Relaxed structures from a DFT study of a Si dangling bond (backed by three Si, a centre of the Pb family) near the interface of SiO2 on Si(001) (model 2)

They can include metastable forms and reference structures, such as a clean host or a free molecule. Learned potentials proposed many of the starting structures, and made any amorphous part.

A reaction's end (H7O84Si167, net moment 1 μB), relaxed in r2SCAN:
258
Lattice="12.1738 0 0 0 12.1738 0 0.0833 -0.0539 29.9199" pbc="T T T"
H 12.119 8.182 0.062
Si 9.068 6.946 0.208
Si 7.015 10.745 0.535
Si 4.107 5.198 0.656
O 7.848 7.924 0.67
Si 0.934 0.37 0.807
O 8.608 5.563 0.914
H 3.508 1.257 0.981
Si 10.074 2.999 1.093
O 3.864 6.746 1.05
Si 11.164 7.744 1.095
O 2.003 11.324 1.065
Si 4.893 1.765 1.171
Si 0.049 4.066 1.234
Si 10.897 11.635 1.263
O 2.905 9.009 1.808
Si 7.304 8.843 1.936
Si 6.106 0.06 2.191
Si 8.734 4.583 2.223
Si 1.158 2.285 2.317
Si 4.725 3.731 2.374
Si 3.518 7.604 2.393
Si 2.462 10.473 2.386
Si 9.903 1.142 2.484
Si 12.054 6.048 2.464
Si 10.978 9.645 2.468
H 3.056 0.324 2.976
Si 6.731 4.273 3.526
Si 5.556 8.016 3.489
Si 7.895 0.663 3.629
Si 9.014 9.186 3.623
Si 4.258 11.558 3.563
Si 2.961 2.994 3.714
Si 1.788 6.657 3.712
Si 10.266 5.454 3.818
Si 0.623 10.214 3.828
Si 11.639 1.803 3.873
Si 6.112 6.137 4.884
Si 7.305 2.486 4.995
Si 9.63 7.348 5.042
Si 4.9 9.728 5.001
Si 8.477 11 5.012
Si 3.71 1.202 5.064
Si 2.392 4.835 5.065
Si 0.053 12.105 5.129
Si 10.972 3.653 5.156
Si 1.216 8.422 5.164
Si 4.289 5.488 6.316
Si 1.891 0.566 6.436
Si 5.519 1.857 6.411
Si 9.112 3.037 6.426
Si 7.842 6.708 6.397
Si 11.493 7.887 6.431
Si 3.089 9.097 6.406
Si 6.68 10.375 6.392
Si 10.33 11.54 6.399
Si 0.612 4.269 6.491
Si 4.887 3.687 7.746
Si 6.102 0.013 7.761
Si 9.738 1.195 7.763
Si 1.244 2.403 7.784
Si 8.494 4.88 7.763
Si 12.137 6.091 7.819
Si 3.676 7.279 7.751
Si 7.264 8.541 7.758
Si 10.931 9.729 7.78
Si 2.478 10.921 7.786
Si 7.929 0.583 9.124
Si 11.579 1.78 9.127
Si 3.065 3.044 9.126
Si 6.694 4.266 9.145
Si 1.828 6.718 9.124
Si 5.461 7.925 9.137
Si 9.099 9.123 9.121
Si 0.613 10.334 9.12
Si 4.289 11.575 9.131
Si 10.312 5.465 9.156
Si 3.666 1.209 10.501
Si 7.29 2.394 10.473
Si 10.938 3.604 10.47
Si 2.438 4.88 10.465
Si 6.101 6.113 10.49
Si 9.72 7.322 10.492
Si 1.221 8.537 10.512
Si 4.869 9.761 10.501
Si 8.53 10.944 10.501
Si 12.191 12.135 10.518
Si 9.116 2.964 11.824
Si 0.597 4.254 11.795
Si 4.272 5.489 11.823
Si 1.857 0.568 11.882
Si 5.485 1.796 11.874
Si 7.912 6.739 11.864
Si 11.54 7.941 11.858
Si 3.041 9.189 11.873
Si 6.697 10.371 11.852
Si 10.363 11.503 11.882
Si 1.246 2.444 13.145
Si 8.499 4.83 13.101
Si 12.119 6.074 13.137
Si 3.685 7.339 13.149
Si 9.71 1.137 13.219
Si 4.902 3.662 13.181
Si 7.352 8.606 13.232
Si 10.979 9.721 13.333
Si 6.035 12.13 13.271
Si 2.429 10.947 13.356
Si 1.798 6.74 14.386
Si 11.597 1.796 14.458
Si 3.08 3.04 14.505
Si 6.739 4.27 14.536
Si 10.269 5.43 14.474
Si 5.516 7.961 14.519
Si 7.87 0.52 14.608
Si 9.136 9.168 14.717
Si 0.598 10.347 14.775
Si 4.267 11.503 14.756
Si 2.54 4.982 15.697
Si 10.969 3.601 15.784
Si 6.35 6.204 15.825
Si 7.399 2.447 15.861
Si 9.4 7.114 15.883
Si 12.147 0.145 16.025
Si 3.666 1.284 15.966
Si 1.157 8.349 15.982
Si 4.859 9.57 16.123
Si 8.488 10.986 16.169
O 7.865 6.654 16.446
Si 0.608 4.482 16.957
Si 4.219 6.031 17.038
Si 11.486 7.288 17.14
Si 5.564 1.987 17.204
Si 9.351 2.606 17.195
Si 10.1 0.277 17.261
Si 1.795 0.907 17.349
Si 3.21 8.224 17.297
O 12.123 5.853 17.61
Si 6.747 9.954 17.552
O 5.307 3.328 18.091
H 2.163 11.949 18.237
O 6.029 0.846 18.255
Si 1.454 2.993 18.514
O 11.336 8.086 18.541
O 9.139 3.378 18.654
Si 4.26 4.398 18.708
O 3.005 8.535 18.903
O 2.881 3.603 19.045
Si 6.023 11.606 19.025
O 9.894 10.164 19.191
O 8.834 7.841 19.433
Si 7.279 8.386 19.358
Si 10.483 11.655 19.418
O 6.254 7.114 19.5
Si 10.24 8.643 19.565
O 4.528 11.377 19.623
O 0.462 2.904 19.795
O 12.056 11.673 19.869
O 4.867 4.932 20.108
Si 8.901 3.213 20.253
O 7.062 11.697 20.271
O 7.887 1.984 20.505
Si 2.943 8.335 20.511
H 7.056 9.198 20.576
O 9.644 0.074 20.675
Si 5.377 6.361 20.66
O 2.325 0.032 20.806
O 1.443 7.918 20.948
Si 8.113 0.475 21.038
O 10.308 2.887 20.977
O 8.243 4.507 20.979
O 4.073 7.27 21.003
O 10.969 8.658 20.997
Si 3.655 11.279 20.977
Si 11.892 2.739 21.211
O 3.249 9.743 21.226
Si 0.751 12.094 21.184
Si 12.199 7.902 21.731
O 0.157 1.295 21.788
O 11.727 6.361 21.798
O 6.31 5.999 21.943
O 4.557 11.739 22.228
O 0.142 3.84 22.296
Si 7.344 4.794 22.311
O 0.664 10.956 22.302
H 7.923 0.362 22.486
O 6.596 3.417 22.758
Si 12.024 5.277 22.947
O 0.12 8.612 23.195
O 8.255 5.232 23.584
Si 12.227 10.191 23.57
O 1.164 5.784 23.718
Si 4.599 0.017 23.773
O 4.967 1.583 23.765
O 10.717 10.737 23.79
O 10.826 5.294 24.013
Si 6.122 2.644 24.103
O 3.142 11.917 24.424
Si 9.435 4.789 24.61
O 5.712 11.401 24.622
O 9.553 3.173 24.717
O 7.337 1.849 24.838
O 8.209 10.64 24.763
O 6.323 8.88 24.939
O 0.967 10.484 24.881
O 3.242 5.209 25.026
O 5.609 6.356 24.954
Si 9.73 11.09 25.023
O 5.502 3.748 25.096
O 9.674 0.533 25.227
Si 1.656 5.392 25.192
Si 6.73 10.391 25.34
Si 8.846 1.913 25.438
Si 4.751 5.101 25.506
Si 2.39 10.974 25.493
O 0.98 3.961 25.594
Si 6.054 7.605 25.877
O 3.32 9.705 25.874
O 9.218 5.459 26.072
O 1.277 6.601 26.207
O 10.305 10.17 26.223
O 2.908 2.446 26.585
O 7.392 7.252 26.711
O 0.449 1.542 26.807
Si 1.369 2.902 26.766
O 4.868 7.913 26.932
O 2.153 11.745 26.891
O 8.797 2.233 27.019
O 6.677 10.528 26.972
O 4.743 5.17 27.123
H 3.621 2.668 27.192
Si 8.291 6.032 27.268
Si 3.735 8.997 27.281
O 12.018 8.49 27.5
Si 1.096 7.421 27.595
Si 11.126 9.862 27.57
Si 0.899 0.222 27.668
O 7.321 4.821 27.758
O 12.005 11.198 27.85
O 2.43 8.292 27.922
O 5.463 2.91 28.038
O 1.1 3.695 28.133
Si 5.789 4.503 28.144
O 5.527 0.294 28.25
O 4.416 10.061 28.31
Si 5.837 10.864 28.347
O 9.29 0.144 28.489
Si 8.898 1.717 28.53
O 9.16 6.602 28.517
O 0.934 6.275 28.749
O 10 9.777 28.76
Si 5.887 1.679 29.017
O 1.257 0.743 29.164
O 7.478 1.825 29.29
Si 1.311 4.772 29.298
O 9.903 2.635 29.4
O 5.505 5.08 29.617
Si 9.388 11.087 29.58
O 2.892 4.677 29.72

A reaction's end (H7O84Si167, net moment 1 μB), relaxed in r2SCAN:
258
Lattice="12.1738 0 0 0 12.1738 0 0.0833 -0.0539 29.9199" pbc="T T T"
H 12.113 8.179 0.055
Si 9.061 6.958 0.217
H 4.264 10.656 0.497
Si 7.054 10.767 0.519
H 4.142 11.385 0.556
Si 4.088 5.257 0.668
O 7.844 7.951 0.651
Si 0.906 0.438 0.822
O 8.584 5.596 0.952
Si 10.043 3.022 1.095
O 3.828 6.802 1.074
Si 11.157 7.769 1.098
Si 0.009 4.117 1.218
O 1.969 11.444 1.222
Si 4.952 1.764 1.256
Si 10.897 11.664 1.261
Si 7.31 8.859 1.931
O 2.934 9.102 1.916
Si 6.167 0.058 2.225
Si 8.721 4.6 2.244
Si 1.131 2.358 2.288
Si 4.724 3.761 2.368
Si 3.514 7.655 2.433
Si 9.91 1.164 2.488
Si 12.041 6.08 2.471
Si 10.99 9.673 2.469
Si 2.481 10.571 2.505
Si 6.727 4.279 3.544
Si 5.575 8.013 3.503
Si 9.025 9.197 3.62
Si 4.35 11.505 3.623
Si 7.934 0.669 3.659
Si 2.952 3.004 3.682
Si 1.779 6.675 3.723
Si 10.264 5.462 3.831
Si 11.648 1.817 3.871
Si 0.613 10.221 3.867
Si 6.117 6.137 4.899
Si 3.674 1.167 4.984
Si 7.299 2.486 5.003
Si 9.629 7.357 5.049
Si 4.932 9.719 5.025
Si 8.49 10.995 5.031
Si 2.383 4.836 5.061
Si 0.038 12.117 5.144
Si 10.967 3.656 5.162
Si 1.208 8.425 5.192
Si 4.282 5.483 6.315
Si 1.889 0.568 6.427
Si 5.48 1.835 6.362
Si 9.107 3.038 6.434
Si 7.846 6.709 6.409
Si 11.487 7.885 6.449
Si 3.096 9.096 6.413
Si 6.699 10.362 6.414
Si 10.328 11.544 6.419
Si 0.609 4.269 6.496
Si 6.089 0.015 7.747
Si 4.875 3.665 7.725
Si 9.729 1.198 7.774
Si 1.244 2.4 7.782
Si 8.494 4.878 7.77
Si 12.133 6.087 7.829
Si 3.673 7.273 7.755
Si 7.273 8.533 7.778
Si 10.931 9.731 7.794
Si 2.477 10.922 7.783
Si 7.913 0.586 9.123
Si 11.578 1.778 9.128
Si 3.062 3.04 9.125
Si 6.683 4.252 9.133
Si 1.826 6.715 9.13
Si 5.458 7.917 9.141
Si 9.102 9.121 9.136
Si 0.616 10.333 9.124
Si 4.287 11.573 9.13
Si 10.311 5.46 9.166
Si 3.662 1.205 10.501
Si 7.282 2.392 10.476
Si 10.937 3.598 10.474
Si 2.436 4.875 10.466
Si 6.094 6.1 10.485
Si 9.721 7.317 10.5
Si 1.221 8.535 10.515
Si 4.865 9.757 10.5
Si 8.52 10.947 10.501
Si 12.189 12.133 10.52
Si 9.111 2.959 11.824
Si 0.595 4.249 11.797
Si 4.269 5.482 11.825
Si 1.854 0.565 11.883
Si 5.479 1.792 11.877
Si 7.906 6.729 11.861
Si 11.54 7.938 11.862
Si 3.039 9.185 11.876
Si 6.69 10.367 11.853
Si 10.358 11.502 11.88
Si 1.243 2.439 13.147
Si 8.496 4.824 13.102
Si 12.118 6.068 13.138
Si 3.683 7.334 13.149
Si 9.706 1.133 13.22
Si 4.897 3.657 13.184
Si 7.346 8.598 13.229
Si 10.975 9.719 13.331
Si 6.028 12.126 13.272
Si 2.426 10.943 13.358
Si 1.797 6.734 14.386
Si 11.594 1.792 14.458
Si 3.076 3.035 14.507
Si 6.736 4.264 14.536
Si 10.267 5.424 14.474
Si 5.513 7.955 14.52
Si 7.865 0.514 14.606
Si 9.132 9.161 14.713
Si 0.594 10.344 14.774
Si 4.263 11.498 14.76
Si 2.537 4.977 15.7
Si 10.967 3.596 15.785
Si 6.349 6.198 15.824
Si 7.393 2.44 15.859
Si 9.398 7.109 15.881
Si 12.143 0.141 16.026
Si 3.66 1.281 15.969
Si 1.155 8.344 15.978
Si 4.855 9.564 16.124
Si 8.484 10.979 16.163
O 7.864 6.649 16.445
Si 0.605 4.478 16.96
Si 4.219 6.024 17.038
Si 11.484 7.284 17.137
Si 5.56 1.982 17.204
Si 9.346 2.599 17.191
Si 10.094 0.27 17.256
Si 3.206 8.215 17.295
Si 1.788 0.904 17.351
Si 6.748 9.946 17.548
O 12.119 5.849 17.611
O 5.309 3.323 18.093
H 2.158 11.943 18.235
O 6.021 0.837 18.253
Si 1.452 2.992 18.52
O 11.338 8.088 18.536
O 9.132 3.372 18.649
Si 4.261 4.393 18.709
O 2.992 8.515 18.901
O 2.882 3.598 19.045
Si 6.018 11.595 19.019
O 9.888 10.157 19.194
O 8.836 7.831 19.428
Si 7.282 8.378 19.353
Si 10.474 11.65 19.413
O 6.254 7.109 19.495
Si 10.24 8.636 19.562
O 4.521 11.353 19.607
O 0.467 2.915 19.806
O 12.047 11.673 19.859
O 4.87 4.928 20.11
Si 8.896 3.206 20.247
O 7.051 11.692 20.27
O 7.877 1.981 20.501
Si 2.935 8.318 20.509
H 7.062 9.191 20.571
O 9.634 0.069 20.67
Si 5.381 6.357 20.658
O 2.323 0.027 20.787
Si 8.103 0.47 21.033
O 10.302 2.87 20.967
O 8.246 4.503 20.974
O 4.076 7.265 21.003
O 1.44 7.888 20.953
O 10.971 8.647 20.994
Si 3.646 11.265 20.959
Si 11.885 2.732 21.214
O 3.228 9.733 21.216
Si 0.749 12.09 21.171
Si 12.195 7.888 21.735
O 0.157 1.287 21.783
O 11.709 6.352 21.817
O 6.319 6 21.939
O 4.552 11.72 22.207
O 0.115 3.827 22.313
Si 7.354 4.797 22.31
O 0.67 10.945 22.282
H 7.915 0.359 22.481
O 6.606 3.424 22.764
Si 12.018 5.269 22.963
O 0.122 8.61 23.194
O 8.278 5.237 23.573
Si 12.231 10.192 23.555
Si 4.604 0.001 23.75
O 4.987 1.563 23.732
O 1.177 5.768 23.706
O 10.725 10.747 23.771
Si 6.13 2.627 24.094
O 10.842 5.296 24.055
O 3.147 11.926 24.41
Si 9.437 4.786 24.619
O 5.711 11.367 24.592
O 9.551 3.17 24.715
O 8.223 10.644 24.714
O 7.344 1.828 24.825
O 5.677 6.305 24.939
O 6.364 8.86 24.941
O 0.964 10.5 24.867
O 3.273 5.23 24.999
Si 9.739 11.094 25.005
O 5.496 3.706 25.104
O 9.684 0.533 25.228
Si 1.685 5.395 25.178
Si 6.754 10.384 25.311
Si 8.847 1.908 25.435
Si 4.774 5.08 25.496
Si 2.394 10.975 25.472
O 1.023 3.964 25.601
O 3.314 9.689 25.817
Si 6.077 7.574 25.857
O 9.193 5.44 26.084
O 1.297 6.61 26.183
O 10.304 10.173 26.207
O 2.941 2.451 26.609
O 7.383 7.237 26.748
O 0.484 1.546 26.812
Si 1.401 2.907 26.778
O 4.837 7.858 26.852
O 6.732 10.568 26.939
O 2.173 11.731 26.882
O 8.782 2.234 27.015
O 4.744 5.152 27.112
H 3.65 2.682 27.221
Si 3.743 8.973 27.212
Si 8.279 6.009 27.292
O 12.027 8.502 27.473
Si 1.103 7.433 27.566
Si 11.135 9.874 27.552
Si 0.926 0.218 27.665
O 7.307 4.799 27.788
O 12.015 11.208 27.829
O 2.439 8.304 27.894
O 5.401 2.923 28.123
O 1.117 3.698 28.144
O 5.487 0.285 28.244
Si 5.766 4.511 28.171
O 4.478 10.02 28.21
Si 5.871 10.866 28.308
O 9.303 0.157 28.487
Si 8.87 1.718 28.528
O 9.16 6.577 28.534
O 0.927 6.292 28.721
O 10.02 9.789 28.75
Si 5.838 1.653 29.045
O 1.293 0.72 29.167
O 7.438 1.791 29.268
Si 1.3 4.798 29.292
O 9.848 2.659 29.407
O 5.477 5.157 29.616
Si 9.408 11.096 29.574
O 2.872 4.723 29.741

A reaction's end (H7O84Si167, net moment 1 μB), relaxed in r2SCAN:
258
Lattice="12.1738 0 0 0 12.1738 0 0.0833 -0.0539 29.9199" pbc="T T T"
H 12.12 8.169 0.053
Si 9.068 6.96 0.214
Si 7.117 10.762 0.475
O 7.859 7.966 0.645
Si 4.094 5.247 0.676
Si 0.941 0.412 0.823
O 8.574 5.602 0.946
H 3.457 1.3 1.016
Si 10.045 3.012 1.083
O 3.832 6.795 1.075
Si 11.162 7.756 1.095
Si 4.861 1.758 1.181
Si 0.012 4.101 1.217
O 2.05 11.434 1.173
Si 10.924 11.643 1.249
H 5.163 11.018 1.421
Si 7.323 8.872 1.929
O 2.974 9.115 1.921
Si 8.715 4.593 2.23
Si 5.99 12.154 2.159
Si 1.109 2.336 2.305
Si 4.721 3.741 2.369
Si 3.525 7.657 2.43
Si 9.88 1.134 2.455
Si 12.042 6.067 2.47
Si 10.981 9.657 2.464
Si 2.485 10.574 2.495
Si 6.718 4.265 3.533
Si 5.579 8.019 3.5
Si 7.876 0.613 3.605
Si 9.024 9.179 3.62
Si 2.931 3.011 3.691
Si 1.777 6.681 3.717
Si 4.258 11.538 3.728
Si 10.256 5.452 3.822
Si 0.603 10.221 3.845
Si 11.603 1.802 3.865
Si 6.11 6.13 4.892
Si 7.271 2.449 4.97
Si 9.623 7.342 5.047
Si 4.916 9.715 5.034
Si 8.464 10.979 5.017
Si 3.618 1.205 5.05
Si 2.369 4.843 5.06
Si 0.014 12.109 5.136
Si 10.944 3.645 5.157
Si 1.198 8.43 5.181
Si 4.272 5.483 6.313
Si 5.466 1.838 6.373
Si 9.078 3.017 6.416
Si 7.836 6.699 6.405
Si 11.478 7.883 6.443
Si 3.077 9.091 6.419
Si 6.683 10.356 6.417
Si 10.303 11.539 6.409
Si 1.836 0.573 6.458
Si 0.589 4.266 6.489
Si 6.074 0.01 7.75
Si 4.864 3.669 7.731
Si 9.71 1.191 7.769
Si 1.211 2.408 7.801
Si 8.475 4.863 7.761
Si 12.119 6.083 7.824
Si 3.658 7.268 7.758
Si 7.259 8.524 7.776
Si 10.912 9.726 7.787
Si 2.457 10.92 7.787
Si 7.898 0.582 9.124
Si 11.549 1.779 9.138
Si 3.046 3.039 9.126
Si 6.67 4.252 9.138
Si 1.81 6.708 9.13
Si 5.445 7.914 9.142
Si 9.087 9.116 9.134
Si 0.596 10.328 9.124
Si 4.27 11.571 9.131
Si 10.293 5.453 9.157
Si 3.648 1.203 10.502
Si 7.269 2.389 10.477
Si 10.916 3.599 10.48
Si 2.422 4.872 10.47
Si 6.082 6.1 10.489
Si 9.707 7.311 10.495
Si 1.205 8.53 10.515
Si 4.851 9.755 10.501
Si 8.507 10.942 10.501
Si 12.173 12.131 10.521
Si 9.094 2.959 11.83
Si 0.581 4.246 11.799
Si 4.256 5.481 11.827
Si 1.84 0.562 11.883
Si 5.466 1.79 11.878
Si 7.895 6.729 11.863
Si 11.526 7.932 11.861
Si 3.025 9.183 11.874
Si 6.678 10.365 11.853
Si 10.344 11.498 11.882
Si 1.232 2.437 13.149
Si 8.483 4.825 13.106
Si 12.106 6.067 13.142
Si 9.694 1.131 13.222
Si 4.886 3.656 13.186
Si 3.671 7.333 13.151
Si 7.336 8.598 13.23
Si 10.964 9.715 13.331
Si 6.018 12.125 13.274
Si 2.414 10.941 13.358
Si 1.786 6.734 14.39
Si 11.582 1.789 14.459
Si 3.065 3.034 14.509
Si 6.724 4.266 14.539
Si 10.256 5.423 14.478
Si 5.503 7.954 14.52
Si 7.855 0.514 14.611
Si 9.122 9.16 14.715
Si 0.584 10.341 14.775
Si 4.253 11.497 14.76
Si 2.527 4.977 15.702
Si 10.958 3.595 15.787
Si 6.337 6.199 15.828
Si 7.387 2.444 15.861
Si 9.388 7.109 15.885
Si 12.135 0.139 16.026
Si 3.654 1.28 15.971
Si 1.146 8.344 15.984
Si 4.848 9.564 16.124
Si 8.477 10.979 16.166
O 7.853 6.65 16.448
Si 0.596 4.477 16.961
Si 4.208 6.025 17.042
Si 11.474 7.283 17.142
Si 5.554 1.985 17.206
Si 9.341 2.597 17.195
Si 10.089 0.268 17.262
Si 3.201 8.219 17.299
Si 1.782 0.903 17.351
Si 6.742 9.944 17.549
O 12.108 5.847 17.612
O 5.298 3.321 18.101
O 6.032 0.84 18.247
H 2.148 11.941 18.234
Si 1.444 2.989 18.52
O 11.329 8.083 18.543
O 9.134 3.369 18.654
Si 4.251 4.394 18.715
O 2.999 8.53 18.904
O 2.871 3.6 19.049
Si 6.02 11.6 19.016
O 9.888 10.159 19.2
O 8.831 7.837 19.441
Si 7.276 8.379 19.358
Si 10.475 11.651 19.421
O 6.253 7.105 19.497
Si 10.237 8.639 19.572
O 4.522 11.372 19.604
O 0.455 2.904 19.802
O 12.048 11.67 19.872
O 4.858 4.932 20.114
Si 8.896 3.207 20.253
O 7.056 11.693 20.265
O 7.877 1.983 20.509
Si 2.943 8.336 20.513
H 7.045 9.193 20.574
O 9.635 0.074 20.675
Si 5.378 6.36 20.662
O 2.325 0.041 20.783
Si 8.103 0.471 21.036
O 10.3 2.877 20.98
O 8.245 4.508 20.973
O 4.079 7.277 21.007
O 1.447 7.911 20.954
O 10.973 8.654 21.001
Si 3.652 11.285 20.959
Si 11.885 2.734 21.217
O 3.246 9.749 21.22
Si 0.754 12.095 21.178
Si 12.203 7.9 21.738
O 0.156 1.29 21.791
O 11.726 6.361 21.814
O 6.316 6 21.943
O 4.558 11.755 22.202
O 0.128 3.834 22.306
Si 7.356 4.8 22.311
O 0.699 10.953 22.294
H 7.91 0.354 22.483
O 6.609 3.425 22.762
Si 12.031 5.275 22.959
O 0.132 8.617 23.199
O 8.28 5.238 23.575
Si 0.081 10.198 23.565
O 1.187 5.772 23.708
Si 4.618 0.018 23.751
O 4.983 1.585 23.757
O 10.749 10.763 23.766
O 10.848 5.299 24.043
Si 6.143 2.638 24.101
O 3.17 11.912 24.416
Si 9.447 4.789 24.615
O 5.742 11.389 24.573
O 9.563 3.173 24.713
O 8.242 10.643 24.74
O 7.359 1.827 24.817
O 6.36 8.877 24.931
O 0.995 10.489 24.878
O 3.294 5.201 24.973
O 5.667 6.341 24.964
Si 9.761 11.097 25.004
O 5.544 3.733 25.116
O 9.701 0.537 25.227
Si 1.711 5.386 25.171
Si 6.76 10.395 25.312
Si 8.86 1.909 25.431
Si 4.788 5.092 25.502
Si 2.422 10.973 25.49
O 1.036 3.962 25.596
Si 6.095 7.606 25.874
O 3.348 9.7 25.871
O 9.215 5.443 26.081
O 1.359 6.599 26.188
O 10.349 10.166 26.187
O 2.958 2.452 26.6
O 7.429 7.269 26.721
O 0.499 1.546 26.806
Si 1.418 2.905 26.772
O 4.902 7.908 26.919
O 6.7 10.56 26.941
O 2.203 11.749 26.888
O 8.786 2.234 27.011
O 4.735 5.165 27.119
H 3.669 2.674 27.211
Si 8.301 6.03 27.28
Si 3.774 8.995 27.276
O 12.079 8.491 27.447
Si 11.187 9.859 27.524
Si 1.147 7.419 27.571
Si 0.947 0.224 27.664
O 7.309 4.839 27.776
O 12.052 11.199 27.814
O 2.476 8.286 27.928
O 5.458 2.93 28.087
O 1.135 3.691 28.141
O 5.515 0.302 28.241
Si 5.777 4.526 28.164
O 4.462 10.055 28.303
Si 5.872 10.88 28.327
O 9.34 0.15 28.463
Si 8.899 1.71 28.52
O 9.177 6.586 28.53
O 0.942 6.28 28.723
O 10.076 9.764 28.719
Si 5.883 1.672 29.032
O 1.289 0.73 29.169
O 7.479 1.794 29.284
Si 1.31 4.786 29.295
O 9.885 2.652 29.389
Si 9.463 11.072 29.534
O 5.483 5.14 29.622
O 2.879 4.708 29.751
